Relaxed surfaces of GeZn3Ni4 (Im-3m)

Miller indices refer to the conventional cell with roughly a = 5.7 Å. A slab's termination, or an adsorbate's site, needn't be the most stable one. Unless it was free, the lattice is the bulk crystal's, which may come from another functional.

A (110) slab (2 Ge, 8 Ni and 6 Zn atoms), relaxed in RPBE with the first 8 atoms held:
16
Lattice="5.0733 0 0 -1.6911 4.7831 0 0 0 20.1934" pbc="T T F"
Zn 0 0 5.639
Ge 1.691 2.392 5.626
Ni 2.537 0 5.812
Ni -0.846 2.392 5.812
Ni 0.846 1.196 7.811
Zn 3.382 1.196 7.811
Zn 0 3.587 7.811
Ni 2.537 3.587 7.811
Ge 0 0 9.792
Ni 2.537 0 9.902
Ni -0.846 2.392 9.902
Zn 1.691 2.392 9.852
Ni 0.777 1.098 11.754
Ni 2.606 3.685 11.754
Zn 3.3 1.254 12.128
Zn 0.082 3.529 12.128

A (110) slab with O added as an adsorbate (2 Ge, 8 Ni, 1 O and 6 Zn atoms), relaxed in RPBE with the first 8 atoms held:
17
Lattice="5.0733 0 0 -1.6911 4.7831 0 0 0 20.1934" pbc="T T F"
Zn 0 0 5.639
Ge 1.691 2.392 5.626
Ni 2.537 0 5.812
Ni -0.846 2.392 5.812
Ni 0.846 1.196 7.811
Zn 3.382 1.196 7.811
Zn 0 3.587 7.811
Ni 2.537 3.587 7.811
Ge 0 0 9.77
Zn 1.691 2.391 9.832
Ni 2.536 0 9.927
Ni -0.846 2.391 9.927
Ni 0.714 1.01 11.796
Ni 2.668 3.773 11.796
Zn 3.291 1.26 12.129
Zn 0.09 3.523 12.129
O 1.691 2.391 12.807

A (110) slab with O added as an adsorbate (2 Ge, 8 Ni, 1 O and 6 Zn atoms), relaxed in RPBE with the first 8 atoms held:
17
Lattice="5.0733 0 0 -1.6911 4.7831 0 0 0 20.1934" pbc="T T F"
Zn 3.317 1.242 5.552
Zn 0.065 3.541 5.552
Ni 0.796 1.125 5.891
Ni 2.587 3.658 5.891
Ge 0 0 7.811
Ni 2.537 0 7.811
Ni -0.846 2.392 7.811
Zn 1.691 2.392 7.811
Zn -0.02 3.602 9.819
Ni 0.778 1.208 9.874
Zn 3.309 1.247 9.871
Ni 2.502 3.647 9.874
Ni 2.09 0.064 11.933
Ge 1.751 2.349 11.896
Ni 4.018 2.792 11.933
Zn 4.651 0.299 11.966
O 0.524 3.216 12.986

A (110) slab with O added as an adsorbate (2 Ge, 8 Ni, 1 O and 6 Zn atoms), relaxed in RPBE with the first 8 atoms held:
17
Lattice="5.0733 0 0 -1.6911 4.7831 0 0 0 20.1934" pbc="T T F"
Zn 0 0 5.639
Ge 1.691 2.392 5.626
Ni 2.537 0 5.812
Ni -0.846 2.392 5.812
Ni 0.846 1.196 7.811
Zn 3.382 1.196 7.811
Zn 0 3.587 7.811
Ni 2.537 3.587 7.811
Ge -1.603 4.771 9.763
Ni -0.76 2.34 9.881
Zn 1.769 2.305 9.853
Ni 0.923 4.702 10.008
Ni 2.783 3.604 11.632
Ni 1.031 0.908 11.843
Zn 3.433 1.136 12.206
Zn 0.278 3.432 12.181
O -0.05 1.759 13.143

A (110) slab with CO added as an adsorbate (1 C, 2 Ge, 8 Ni, 1 O and 6 Zn atoms), relaxed in RPBE with the first 8 atoms held:
18
Lattice="5.0733 0 0 -1.6911 4.7831 0 0 0 20.1934" pbc="T T F"
Zn 0 0 5.639
Ge 1.691 2.392 5.626
Ni 2.537 0 5.812
Ni -0.846 2.392 5.812
Ni 0.846 1.196 7.811
Zn 3.382 1.196 7.811
Zn 0 3.587 7.811
Ni 2.537 3.587 7.811
Ge 0 0 9.766
Ni 2.537 0 9.902
Ni -0.846 2.392 9.902
Zn 1.691 2.392 9.91
Ni 0.71 1.005 11.87
Ni 2.672 3.778 11.87
Zn 3.188 1.333 12.03
Zn 0.194 3.45 12.03
C 0 0 13.351
O 0 0 14.533

A (110) slab with CO added as an adsorbate (1 C, 2 Ge, 8 Ni, 1 O and 6 Zn atoms), relaxed in RPBE with the first 8 atoms held:
18
Lattice="5.0733 0 0 -1.6911 4.7831 0 0 0 20.1934" pbc="T T F"
Zn 0 0 5.639
Ge 1.691 2.392 5.626
Ni 2.537 0 5.812
Ni -0.846 2.392 5.812
Ni 0.846 1.196 7.811
Zn 3.382 1.196 7.811
Zn 0 3.587 7.811
Ni 2.537 3.587 7.811
Ge 3.349 4.742 9.797
Ni 2.536 0.006 9.898
Ni -0.846 2.397 9.898
Zn 1.71 2.425 9.868
Ni 0.77 1.098 11.68
Zn 3.288 1.254 12.01
Zn 0.077 3.524 12.01
Ni 2.599 3.686 12.015
C 2.657 3.769 13.78
O 2.695 3.823 14.939
